Relaxed surfaces of BiInO4 (P2/c)

Miller indices refer to the conventional cell with roughly a = 4.9 Å, b = 5.9 Å, c = 5.4 Å, beta = 90.5°. A slab's termination, or an adsorbate's site, needn't be the most stable one. Unless it was free, the lattice is the bulk crystal's, which may come from another functional.

A (110) slab (6 Bi, 6 In and 24 O atoms), relaxed in r2SCAN+rVV10:
36
Lattice="5.3746 0 0 0.1397 7.6505 0 0 0 24.5361" pbc="T T F"
O 2.881 0.262 7.32
O 0.419 3.294 7.254
O 5.344 0.469 7.914
Bi 4.182 2.16 7.948
O 3.225 4.31 7.887
In 4.233 6.274 7.942
O 0.738 5.805 8.752
In 1.566 0.143 9.142
Bi 1.455 3.922 9.078
O 2.499 2.074 9.221
O 5.116 2.818 9.776
O 3.354 6.678 9.825
O 0.423 0.226 11.001
O 2.322 4.155 10.962
In 4.069 3.08 11.613
O 5.066 5.026 11.746
Bi 4.185 6.851 11.683
O 3.111 1.156 11.767
O 0.448 2.624 12.79
O 2.403 6.494 12.769
Bi 1.329 0.799 12.853
In 1.445 4.57 12.923
O 5.091 7.425 13.535
O 3.192 3.495 13.574
O 2.16 0.973 14.711
O 0.398 4.832 14.76
O 3.016 5.577 15.315
In 3.948 7.508 15.394
Bi 4.059 3.729 15.458
O 4.776 1.845 15.784
In 1.281 1.377 16.594
O 2.289 3.34 16.649
Bi 1.333 5.491 16.588
O 0.17 7.182 16.622
O 2.633 7.388 17.216
O 5.095 4.356 17.282
